Relaxed structures: amorphous SiO2/HfO2 with an oxide layer of 75% P and 25% Mg

Each slab has the added oxide between SiO2 below and HfO2 above. Learned potentials melted, quenched and relaxed it. DFT then relaxed only its middle, for up to 12 steps.

A slab (Hf24Mg2O113P6Si24), relaxed in r2SCAN:
169
Lattice="10.5 0 0 0 10.5 0 0 0 30" pbc="T T F"
O 2.688 8.373 5.323
O 8.114 7.74 5.42
O 5.634 8.903 5.362
O 0.233 7.231 5.644
O 8.917 5.226 5.655
O 9.83 2.774 5.867
O 2.514 5.866 5.993
Si 4.132 8.754 6.025
O 1.936 1.716 6.143
O 7.098 3.295 6.071
Si 9.237 6.753 6.083
Si 1.753 7.309 6.17
Si 7.04 8.724 6.167
O 4.581 2.198 6.332
O 4.945 4.82 6.313
Si 8.638 3.799 6.368
O 7.721 10.191 6.386
O 3.812 10.216 6.632
O 10.269 0.332 6.739
Si 0.407 1.832 6.694
Si 5.612 3.394 6.737
Si 3.354 1.25 6.844
Si 3.883 5.871 6.888
O 4.424 7.41 6.913
Si 8.854 0.055 7.498
O 9.16 6.843 7.706
O 6.888 8.104 7.688
O 1.863 7.658 7.79
O 8.757 3.938 7.995
O 0.353 2.418 8.233
O 8.46 1.379 8.348
O 5.71 3.415 8.341
O 3.043 1.366 8.412
O 3.432 5.638 8.443
O 9.001 9.326 8.543
Si 8.254 7.881 8.56
Si 9.342 2.672 8.826
Si 2.546 6.866 9.068
Si 5.33 3.652 9.847
Si 3.092 1.781 9.969
O 3.809 3.221 10.102
O 7.953 7.399 10.052
O 3.242 7.834 10.212
O 5.517 5.178 10.332
O 1.706 6.062 10.255
O 9.286 2.962 10.411
O 6.299 2.711 10.733
O 3.867 0.667 10.849
O 1.696 2.052 10.765
O 8.779 0.659 11.446
Si 2.623 6.836 11.412
Si 7.886 7.327 11.657
Si 9.111 2.208 11.839
Si 5.366 5.566 11.9
O 10.276 9.006 11.874
O 3.884 6.157 12.176
O 6.539 6.64 12.168
O 9.284 6.668 12.191
O 7.704 8.849 12.326
Si 9 9.874 12.345
Si 1.611 2.295 12.365
Si 6.257 2.779 12.359
Si 4.062 0.545 12.475
O 1.571 7.291 12.539
O 0.011 2.247 12.68
O 7.849 2.696 12.746
Si 0.016 7.611 12.728
O 5.662 4.239 12.792
O 5.242 1.643 12.879
O 2.233 3.727 12.907
O 4.422 9.602 12.964
O 2.56 1.135 13.103
O 9.219 10.297 13.899
Mg 5.95 9.031 13.953
O 10.112 7.966 14.271
P 1.994 4.235 14.423
O 0.977 5.284 14.472
O 6.312 7.233 14.816
P 9.904 9.361 15.001
O 6.096 0.1 15.126
O 1.633 2.872 15.105
O 3.353 4.588 15.11
O 0.858 9.882 15.103
Hf 1.831 1.015 15.693
O 3.7 0.289 15.832
O 5.026 2.35 15.86
P 5.15 0.787 16.062
O 8.271 6.485 16.241
P 6.681 6.85 16.207
O 9.062 9.264 16.18
O 10.476 1.348 16.694
Hf 4.431 4.025 16.753
O 5.968 5.551 16.763
O 6.451 8.001 17.157
O 10.06 5.09 17.387
O 5.587 0.587 17.522
P 9.282 6.351 17.467
O 2.11 1.418 17.722
O 10.18 7.529 17.822
P 0.599 1.409 18.083
O 3.055 3.992 18.231
O 5.535 3.357 18.353
O 2.752 9.612 18.631
Mg 1.168 4.758 18.67
O 8.192 6.369 18.673
O 0.272 2.716 18.84
O 0.21 0.096 18.851
O 2.209 6.612 18.872
O 7.778 10.253 18.927
O 7.867 3.175 19.017
Hf 1.323 8.385 19.002
Hf 6.59 1.53 19.074
Hf 6.622 8.531 19.121
Hf 6.485 4.916 19.28
O 5.445 6.757 19.377
O 5.264 9.427 20.046
O 4.863 1.527 20.096
Hf 3.595 3.147 20.175
O 10.289 4.993 20.218
Hf 3.626 6.432 20.345
Hf 3.55 10.322 20.299
Hf 9.312 3.147 20.421
O 10.313 8.405 20.41
Hf 9.206 10.317 20.414
O 4.947 4.657 20.541
Hf 9.242 6.646 20.531
O 2.462 1.512 20.805
O 2.438 4.818 20.805
O 7.745 8.214 20.767
O 2.565 8.341 20.808
O 7.614 1.364 20.854
O 10.118 1.431 20.943
O 7.739 5.021 20.865
O 3.583 3.146 22.478
O 8.834 3.138 22.48
O 3.589 6.638 22.478
O 8.838 6.641 22.477
O 3.588 10.136 22.481
O 8.837 10.138 22.48
O 1.058 3.139 22.675
O 6.308 3.139 22.674
O 1.064 6.641 22.67
O 6.313 6.641 22.677
O 1.062 10.14 22.675
O 6.312 10.138 22.672
Hf 2.174 1.39 22.964
Hf 7.426 1.389 22.964
Hf 2.177 4.89 22.962
Hf 7.425 4.889 22.963
Hf 2.181 8.39 22.964
Hf 7.43 8.389 22.965
Hf 4.838 3.139 24.061
Hf 10.088 3.138 24.064
Hf 4.842 6.639 24.064
Hf 10.095 6.639 24.059
Hf 4.845 10.137 24.062
Hf 10.092 10.137 24.064
O 3.548 1.395 24.433
O 8.797 1.39 24.437
O 3.545 4.892 24.438
O 8.798 4.892 24.434
O 3.553 8.389 24.438
O 8.804 8.391 24.437
O 0.738 1.388 24.491
O 5.988 1.388 24.487
O 0.739 4.89 24.485
O 5.987 4.888 24.488
O 0.745 8.388 24.487
O 5.995 8.391 24.489

A slab (Hf24Mg2O113P6Si24), relaxed in r2SCAN:
169
Lattice="10.5 0 0 0 10.5 0 0 0 30" pbc="T T F"
O 8.064 9.692 5.255
O 6.904 7.275 5.496
O 8.141 2.042 5.696
O 1.685 6.778 5.766
O 9.667 7.594 5.771
O 1.143 9.414 5.76
O 4.306 6.373 5.893
Si 8.178 8.204 5.96
O 1.596 1.596 6.074
O 2.412 4.269 6.134
Si 8.206 0.493 6.25
Si 0.683 7.931 6.294
O 10.346 3.455 6.449
Si 2.838 5.842 6.42
Si 5.647 7.048 6.549
Si 0.858 0.258 6.642
Si 1.409 3.101 6.707
O 9.749 0.4 6.764
Si 8.802 3.103 6.773
O 8.108 4.556 6.948
O 6.993 0.261 7.345
O 5.395 8.51 7.278
O 7.948 8.412 7.581
O 6.148 6.028 7.697
O 0.767 7.976 7.924
O 2.857 6.079 8.014
Si 6.639 9.309 8.013
O 8.52 2.298 8.17
O 1.36 10.481 8.165
O 1.627 2.932 8.294
Si 7.375 5.182 8.265
Si 0.899 9.18 9.015
O 6.852 3.969 9.199
O 8.337 5.998 9.336
Si 7.551 2.501 9.516
O 3.738 4.207 9.486
Si 3.51 5.832 9.455
O 6.344 9.31 9.54
Si 2.598 3.033 9.582
O 9.928 9.488 9.658
O 6.739 1.192 9.875
O 4.746 6.79 9.895
O 3.272 1.61 10.004
O 1.917 8.938 10.239
O 2.377 6.188 10.585
O 1.677 3.516 10.867
Si 8.291 6.298 10.946
Si 6.434 10.252 10.887
O 8.271 2.822 10.979
Si 9.332 9.256 11.153
Si 5.439 7.282 11.329
O 9.082 7.652 11.306
Si 3.755 1.183 11.523
O 6.762 6.352 11.458
O 8.004 10.105 11.493
O 5.234 0.634 11.662
O 5.754 8.792 11.706
Si 1.689 9.314 11.808
O 8.954 5.12 11.906
O 2.65 0.092 12.128
Si 2.74 6.544 12.104
O 0.122 9.654 12.119
O 3.707 2.663 12.293
Si 2.388 3.593 12.31
Si 8.385 3.667 12.312
O 4.317 6.71 12.413
O 2.012 7.903 12.61
O 2.383 5.127 12.952
O 9.448 2.693 13.188
O 1.464 2.629 13.271
O 7.198 3.822 13.441
P 0.165 2.617 14.078
O 4.699 4.472 14.374
O 3.916 1.022 14.626
Si 6.097 3.845 14.615
O 0.202 4.033 14.775
O 0.292 1.474 15.029
Mg 3.462 5.793 15.033
O 6.046 2.277 15.236
O 3.461 7.812 15.395
Mg 2.217 1.218 15.601
P 4.982 1.218 15.656
O 1.671 5.605 16.022
O 6.683 4.702 16.06
P 0.973 4.293 16.152
O 1.19 8.521 16.163
O 5.623 0.022 16.332
O 2.108 3.212 16.32
P 2.768 8.49 16.52
O 9.697 9.907 16.837
O 3.015 9.985 16.833
O 4.149 1.799 16.927
O 4.316 5.176 16.935
O 10.36 4.047 17.126
O 9.658 7.343 17.066
P 10.44 8.626 17.107
P 5.79 4.845 17.309
O 2.969 7.739 17.844
Hf 3.449 3.406 18.089
O 5.696 3.575 18.137
Hf 8.412 0.252 18.336
Hf 4.623 0.195 18.386
O 6.156 5.965 18.352
O 6.524 1.024 18.508
O 9.521 1.796 18.518
O 0.474 8.682 18.604
O 8.219 8.738 18.839
O 1.667 2.708 18.864
O 8.564 5.228 18.918
O 5.338 8.823 18.906
O 0.53 5.581 18.981
Hf 9.937 3.635 19.11
Hf 4.378 6.988 19.144
Hf 9.454 6.997 19.174
O 3.401 5.021 19.407
O 4.016 1.981 19.5
O 2.899 10.279 19.65
O 8.072 0.228 20.34
Hf 1.577 8.928 20.345
Hf 2.13 1.593 20.405
Hf 6.676 1.914 20.406
O 8.171 3.342 20.351
Hf 7.092 5.201 20.37
Hf 1.75 5.554 20.442
Hf 6.901 8.887 20.374
O 2.887 7.345 20.458
O 8.058 7.039 20.655
O 5.581 7.004 20.79
O 0.335 7.24 20.848
O 5.595 0.122 20.882
O 0.681 0.194 20.851
O 0.618 3.705 20.872
O 5.718 3.708 20.916
O 1.619 1.898 22.503
O 6.875 1.895 22.512
O 1.624 5.394 22.503
O 6.875 5.388 22.508
O 1.619 8.892 22.503
O 6.869 8.898 22.51
O 4.345 1.894 22.697
O 9.595 1.898 22.708
O 4.347 5.394 22.705
O 9.596 5.398 22.7
O 4.343 8.897 22.705
O 9.589 8.895 22.695
Hf 0.205 0.144 22.983
Hf 5.46 0.146 22.994
Hf 0.21 3.648 22.989
Hf 5.462 3.643 22.991
Hf 0.209 7.148 22.985
Hf 5.458 7.146 22.991
Hf 2.872 1.894 24.087
Hf 8.123 1.895 24.098
Hf 2.872 5.393 24.091
Hf 8.125 5.395 24.093
Hf 2.869 8.894 24.09
Hf 8.123 8.894 24.092
O 1.573 0.144 24.456
O 4.014 0.149 24.515
O 6.826 0.149 24.471
O 9.267 0.14 24.511
O 1.574 3.65 24.466
O 4.016 3.64 24.51
O 6.826 3.644 24.469
O 9.27 3.65 24.516
O 1.576 7.146 24.46
O 4.017 7.144 24.516
O 6.828 7.144 24.462
O 9.27 7.147 24.513

A slab (Hf24Mg2O113P6Si24), relaxed in r2SCAN:
169
Lattice="10.5 0 0 0 10.5 0 0 0 30" pbc="T T F"
O 3.106 8.949 5.259
O 0.48 10.253 5.288
O 5.95 8.423 5.411
O 4.925 0.256 5.74
O 8.492 9.428 5.847
Si 4.584 9.181 5.937
O 8.967 1.576 5.989
Si 1.683 9.349 5.982
O 7.892 6.78 6.085
Si 9.61 0.079 6.167
Si 7.364 8.308 6.255
O 0.907 7.991 6.376
O 6.48 2.259 6.503
O 8.209 4.13 6.679
O 10.202 5.732 6.798
Si 5.309 1.259 6.944
Si 8.014 2.541 6.911
Si 8.597 5.654 7.029
O 3.987 2.076 7.312
O 2.145 10.183 7.294
Si 0.682 6.831 7.454
O 4.511 8.769 7.531
O 10.131 0.107 7.724
O 2.105 6.207 7.826
O 7.072 8.589 7.838
O 5.833 0.377 8.207
Si 1.116 0.447 8.287
O 1.533 2.036 8.272
O 8.243 2.182 8.483
Si 3.064 2.583 8.511
Si 5.747 9.278 8.477
O 3.358 4.165 8.578
O 8.265 6.064 8.579
O 0.012 7.313 8.859
Si 2.675 5.5 9.145
Si 9.441 6.115 9.672
O 1.183 10.472 9.821
O 3.562 2.02 9.94
O 3.756 6.445 9.928
O 5.655 8.719 9.942
Si 8.413 2.885 9.983
O 9.176 4.392 10.045
O 1.49 5.155 10.236
O 6.878 2.591 10.591
O 2.72 8.668 10.805
O 9.286 6.956 11.02
O 9.287 1.99 11.067
Si 1.874 9.986 11.188
Si 3.503 7.337 11.289
Si 3.352 2.149 11.538
Si 5.925 8.897 11.515
O 6.004 0.013 11.644
Si 6.261 1.632 11.796
Si 1.835 4.962 11.845
O 2.628 0.742 11.919
O 2.521 3.487 11.981
O 7.236 8.142 12.04
O 4.734 7.976 12.139
O 4.821 2.245 12.212
O 2.757 6.245 12.254
O 0.839 9.433 12.274
Si 8.571 7.348 12.422
Si 8.961 1.895 12.676
O 0.487 5.12 12.685
O 7.379 1.706 12.955
O 8.482 5.907 13.178
O 9.737 0.645 13.332
O 9.316 3.299 13.375
O 9.351 8.381 13.396
Si 10.328 9.654 13.482
Si 9.654 4.851 13.55
O 0.613 9.581 14.92
O 9.96 5.105 15.138
O 1.818 4.408 15.649
O 6.032 0.477 15.707
O 8.634 0.196 15.918
O 1.594 7.527 15.983
O 10.166 2.862 16.114
P 0.374 4.218 16.056
P 1.189 8.966 16.224
O 2.473 9.934 16.447
O 6.285 6.263 16.514
P 7.212 0.117 16.561
O 3.575 1.665 16.785
Mg 5.483 2.069 16.803
P 2.541 0.764 17.349
O 6.373 3.795 17.282
O 4.159 5.042 17.268
Hf 2.403 6.053 17.31
Hf 9.575 1.285 17.359
P 5.7 5.236 17.361
O 0.276 9.188 17.391
O 7.132 9.327 17.352
O 1.132 1.313 17.479
O 0.38 4.839 17.477
O 7.365 1.371 17.551
O 3.28 7.65 17.959
O 2.904 0.307 18.785
O 9.259 2.644 18.882
O 6.012 5.374 18.944
O 9.19 0.023 19.061
O 2.581 3.485 19.211
O 1.651 5.906 19.208
O 8.848 7.797 19.21
O 5.489 10.388 19.213
Hf 7.396 3.773 19.333
O 5.664 7.843 19.264
O 9.009 4.989 19.361
Hf 3.927 8.869 19.372
Mg 10.464 8.887 19.412
Hf 7.282 8.994 19.397
O 5.109 2.886 19.529
Hf 0.422 4.008 19.475
O 1.91 8.871 20.033
P 3.748 3.339 20.158
O 0.595 2.113 20.476
O 7.356 2.205 20.618
Hf 9.184 1.174 20.679
Hf 5.619 6.395 20.722
Hf 1.967 0.515 20.755
Hf 5.576 1.053 20.75
Hf 8.917 6.457 20.752
Hf 1.826 6.899 20.915
O 3.826 7.37 20.91
O 3.965 4.616 21.022
O 3.522 2.111 21.081
O 7.158 4.867 21.138
O 7.223 7.511 21.144
O 0.02 7.58 21.137
O 7.307 10.24 21.119
O 0.327 4.918 21.22
O 3.852 10.148 21.219
O 0.152 10.246 21.235
O 2.006 0.777 22.843
O 5.507 0.777 22.846
O 9.007 0.778 22.846
O 5.507 6.025 22.849
O 9.01 6.029 22.849
O 2.008 6.029 22.852
O 2.01 3.501 23.041
O 5.509 3.498 23.043
O 9.01 3.502 23.046
O 2.01 8.75 23.044
O 5.51 8.748 23.041
O 9.008 8.75 23.043
Hf 0.26 4.616 23.334
Hf 3.76 4.615 23.331
Hf 7.26 4.613 23.331
Hf 0.258 9.864 23.327
Hf 3.761 9.862 23.326
Hf 7.26 9.864 23.329
Hf 2.009 2.026 24.428
Hf 5.508 2.026 24.432
Hf 9.009 2.026 24.432
Hf 2.008 7.279 24.436
Hf 5.509 7.277 24.433
Hf 9.008 7.278 24.433
O 0.259 0.731 24.799
O 3.759 0.731 24.797
O 7.26 0.73 24.803
O 0.258 5.983 24.807
O 3.76 5.981 24.805
O 7.259 5.981 24.802
O 0.262 3.172 24.856
O 3.759 3.172 24.856
O 7.258 3.172 24.858
O 0.258 8.425 24.856
O 3.76 8.423 24.857
O 7.257 8.423 24.857

A slab (Hf24Mg2O113P6Si24), relaxed in r2SCAN:
169
Lattice="10.5 0 0 0 10.5 0 0 0 30" pbc="T T F"
O 5.563 3.87 5.314
O 8.309 4.967 5.329
O 2.836 3.386 5.549
O 0.028 6.51 5.588
O 0.514 9.245 5.704
O 0.252 3.848 5.812
O 1.137 1.319 6.006
Si 7.028 4.199 6.016
Si 9.777 5.136 6.05
O 6.629 0.207 6.209
O 9.182 0.542 6.228
O 7.637 2.713 6.224
Si 4.324 3.213 6.191
O 4.456 1.588 6.319
Si 1.472 2.885 6.285
Si 0.607 7.782 6.418
O 4.326 9.26 6.368
Si 0.201 0.11 6.539
Si 7.81 1.194 6.724
O 2.194 7.564 6.736
Si 5.103 0.162 6.761
O 6.644 5.121 7.311
Si 3.623 8.075 7.307
O 4.559 6.758 7.52
O 4.365 4.037 7.613
O 9.522 5.233 7.638
O 10.154 7.907 7.741
O 1.792 2.909 7.877
Si 5.218 5.362 8.079
O 0.399 10.289 8.161
O 7.838 1.337 8.326
O 5.194 0.178 8.368
O 3.38 8.829 8.732
Si 10.381 8.952 8.974
Si 9.428 4.65 9.129
O 8.182 3.669 9.335
Si 1.676 3.216 9.429
Si 4.597 9.641 9.527
Si 7.425 2.286 9.619
O 4.99 5.668 9.641
O 0.206 3.834 9.668
O 2.756 4.312 9.84
O 0.994 8.197 9.896
O 9.195 5.985 9.986
O 9.199 9.473 9.974
O 1.993 1.815 10.139
O 5.947 2.766 10.119
O 5.791 8.739 10.3
Si 3.673 5.376 10.59
O 3.861 10.453 10.672
O 8.058 1.392 10.858
O 2.598 6.581 10.934
Si 2.999 1.179 11.248
Si 8.784 10.453 11.205
P 1.473 7.652 11.301
Si 5.263 3.25 11.623
Si 9.178 6.283 11.562
O 7.848 7.231 11.711
Si 6.666 8.371 11.673
O 4.04 2.231 11.807
O 4.471 4.7 11.799
O 0.174 6.936 11.857
O 7.541 9.736 12.024
O 9.966 0.419 12.182
O 1.977 8.654 12.213
O 2.049 0.743 12.44
O 9.165 4.931 12.429
O 0.568 2.975 12.537
O 6.358 3.152 12.72
O 5.551 7.906 12.792
Si 0.66 1.357 12.911
Mg 7.484 1.763 13.051
Si 9.93 3.83 13.381
O 8.988 2.611 13.839
O 3.487 7.542 14.236
P 5.113 7.553 14.277
O 0.604 1.179 14.495
O 5.507 6.121 14.602
O 10.444 4.616 14.714
O 7.416 0.999 14.874
O 1.115 8.059 15.054
O 5.576 8.616 15.195
O 9.566 9.559 15.302
P 2.658 8.256 15.42
O 2.965 9.697 15.52
Hf 9.499 1.19 15.555
O 5.036 0.922 15.686
P 6.381 1.508 15.921
O 8.153 5.195 15.923
P 10.404 8.535 16.003
O 6.274 3.038 16.052
Si 9.611 4.543 16.14
Hf 6.268 5.16 16.306
O 9.282 2.957 16.427
O 9.691 7.297 16.484
Mg 4.662 9.763 16.555
O 2.974 7.485 16.687
O 6.329 6.805 17.224
O 7.003 1.071 17.28
O 10.484 1.093 17.335
O 0.489 9.085 17.339
O 10.443 4.765 17.516
O 5.462 4.352 18.211
O 5.019 9.108 18.4
Hf 10.07 2.946 18.513
Hf 6.31 2.512 18.64
O 8.077 3.463 18.598
Hf 9.904 7.593 18.613
O 8.076 8.901 18.588
O 2.584 9.992 18.624
O 4.205 1.893 18.711
Hf 2.895 7.947 18.799
Hf 0.718 0.074 18.89
O 1.626 2.141 19.049
Hf 6.473 7.627 18.982
O 8.528 6.361 19.131
O 1.204 7.064 19.129
O 4.322 6.637 19.183
O 9.501 1.166 19.631
P 3.039 2.198 19.685
O 6.46 0.907 19.895
O 10.122 9.152 20.038
Hf 4.869 5.027 20.102
Hf 4.617 10.217 20.121
Hf 8.15 10.243 20.105
Hf 8.137 4.76 20.196
O 3.247 3.587 20.34
O 9.91 3.803 20.384
O 6.491 6.128 20.417
O 6.408 3.55 20.541
O 3.357 8.706 20.625
O 6.435 8.968 20.626
O 3.139 1.112 20.739
O 1.289 4.826 22.242
O 4.788 4.825 22.242
O 8.29 4.83 22.248
O 1.28 10.076 22.228
O 4.785 10.073 22.228
O 8.283 10.077 22.229
O 1.284 2.299 22.433
O 4.787 2.298 22.43
O 8.286 2.303 22.436
O 1.288 7.546 22.425
O 4.787 7.544 22.426
O 8.287 7.549 22.434
Hf 3.036 3.414 22.722
Hf 6.536 3.417 22.727
Hf 10.037 3.417 22.729
Hf 3.037 8.662 22.708
Hf 6.536 8.662 22.712
Hf 10.038 8.664 22.71
Hf 1.283 0.824 23.816
Hf 4.785 0.824 23.815
Hf 8.284 0.824 23.818
Hf 1.29 6.08 23.823
Hf 4.787 6.078 23.824
Hf 8.29 6.081 23.83
O 3.034 1.972 24.245
O 6.533 1.971 24.249
O 3.04 4.783 24.197
O 6.537 4.783 24.202
O 10.045 4.784 24.205
O 3.038 7.228 24.244
O 6.536 7.226 24.245
O 10.041 7.227 24.244
O 3.035 10.031 24.18
O 6.533 10.03 24.184
O 10.032 10.029 24.185
O 10.034 1.971 24.251

A slab (Hf24Mg2O113P6Si24), relaxed in r2SCAN:
169
Lattice="10.5 0 0 0 10.5 0 0 0 30" pbc="T T F"
O 8.124 0.929 5.359
O 7.974 6.078 5.503
O 0.269 1.223 5.631
O 9.106 3.44 5.56
O 7.489 8.835 5.577
O 5.513 0.102 5.673
Si 9.298 1.867 5.998
Si 7.098 10.354 6.021
O 2.879 0.58 6.172
O 4.642 2.486 6.264
Si 8.251 4.642 6.282
O 5.643 7.14 6.297
Si 7.268 7.373 6.257
O 1.047 9.253 6.436
O 6.774 4.021 6.482
O 4.247 4.987 6.519
Si 1.318 0.357 6.552
Si 4.408 0.924 6.556
O 2.831 7.26 6.616
Si 4.265 6.544 6.939
Si 5.257 3.793 6.951
Si 1.547 7.996 7.342
O 7.22 0.104 7.633
O 9.171 1.807 7.618
O 0.276 7.023 7.625
O 9.016 5.047 7.671
O 8.074 7.434 7.69
O 4.71 0.629 8.146
O 1.049 0.831 8.089
Si 9.333 6.546 8.245
O 5.75 8.758 8.45
O 5.366 3.629 8.563
O 4.401 6.579 8.561
O 2.059 8.61 8.75
Si 6.03 10.327 8.687
Si 10.263 1.562 8.77
O 2.837 3.448 9.123
O 0.208 3.03 9.278
Si 5.085 7.695 9.506
Si 4.331 3.45 9.79
O 9.573 6.72 9.855
O 9.789 0.62 9.983
Si 1.525 3.386 10.114
O 6.459 0.21 10.181
Si 2.434 8.768 10.257
O 3.989 8.427 10.461
O 6.151 7.119 10.571
O 2.128 10.285 10.603
O 4.491 2.086 10.668
O 4.428 4.641 10.896
O 1.233 4.722 10.973
O 1.433 7.753 10.986
Si 10.332 7.452 11.109
O 1.725 2.276 11.263
O 9.572 8.857 11.362
Si 9.654 10.478 11.467
Si 6.796 0.14 11.774
Si 1.84 0.778 11.82
O 8.308 0.615 12.073
Si 6.447 7.546 12.113
O 6.754 9.112 12.212
Si 4.368 1.746 12.266
O 0.403 0.374 12.437
Si 1.268 5.397 12.443
O 0.03 6.464 12.398
Si 4.176 4.634 12.512
O 5.789 1.072 12.633
O 3.183 0.714 12.712
O 7.598 6.623 12.718
O 2.849 5.556 12.788
O 3.926 3.104 13.013
O 5.053 7.455 13.04
O 5.534 4.964 13.279
O 8.803 4.085 13.704
O 0.768 4.581 13.809
Hf 7.161 5.352 14.225
P 9.938 4.506 14.593
P 5.04 7.605 14.605
O 4.995 9.107 14.855
O 3.857 6.867 15.21
O 6.335 6.957 15.16
O 9.454 5.688 15.432
O 7.917 1.582 15.505
O 10.299 3.37 15.641
O 6.692 3.833 15.573
O 0.658 10.457 15.641
P 6.934 2.462 16.231
Mg 9.579 0.92 16.325
O 2.716 9.014 16.281
O 5.504 1.816 16.409
O 2.949 0.853 16.475
O 2.19 3.572 16.53
P 1.838 10.257 16.549
Hf 4.719 10.149 16.591
O 6.769 9.626 16.735
O 8.787 8.05 16.841
P 0.784 3.288 16.916
Mg 4.052 3.243 17.157
O 1.209 6.76 17.21
Hf 3.156 6.983 17.194
O 0.374 1.961 17.459
P 7.944 9.116 17.532
O 7.508 2.75 17.639
Hf 9.839 6.442 17.637
O 4.676 8.364 17.636
O 4.172 5.257 17.668
O 8.775 10.405 17.87
O 0.299 4.332 18.003
O 1.329 10.058 18.014
O 8.076 5.341 18.462
O 4.558 0.161 18.611
O 7.548 8.65 18.957
O 4.416 3.126 19.128
O 3.3 7.05 19.317
O 9.622 7.108 19.429
Hf 7.926 3.432 19.478
Hf 4.567 8.652 19.607
Hf 4.421 5.296 19.668
O 9.264 1.897 19.755
Hf 1.079 0.098 19.887
Hf 8.043 0.261 19.922
O 1.863 1.9 19.87
O 5.776 7.023 19.931
O 6.66 1.865 20.031
Hf 0.905 3.605 19.96
Hf 7.771 6.569 20.005
Hf 4.73 1.441 20.062
O 2.573 4.551 20.414
O 6.419 4.612 20.4
O 2.8 9.714 20.441
O 9.595 4.366 20.479
O 6.072 9.908 20.526
O 9.76 9.855 20.482
O 0.947 0.602 22.08
O 4.447 0.608 22.076
O 7.947 0.609 22.078
O 0.951 5.851 22.083
O 4.447 5.86 22.081
O 7.946 5.861 22.084
O 0.949 3.326 22.274
O 4.448 3.334 22.277
O 7.951 3.335 22.271
O 0.947 8.575 22.265
O 4.448 8.582 22.279
O 7.947 8.582 22.277
Hf 2.697 4.447 22.566
Hf 9.701 4.449 22.565
Hf 6.199 4.451 22.562
Hf 2.696 9.696 22.558
Hf 6.197 9.699 22.564
Hf 9.698 9.698 22.559
Hf 0.947 1.858 23.665
Hf 4.446 1.861 23.662
Hf 7.948 1.865 23.661
Hf 0.948 7.113 23.663
Hf 4.447 7.111 23.667
Hf 7.947 7.114 23.668
O 2.696 0.566 24.03
O 6.194 0.571 24.033
O 9.696 0.568 24.032
O 2.7 5.818 24.038
O 6.196 5.82 24.036
O 9.698 5.82 24.036
O 2.695 3.008 24.094
O 6.2 3.011 24.086
O 9.698 3.01 24.091
O 2.692 8.26 24.089
O 6.198 8.262 24.095
O 9.701 8.262 24.088
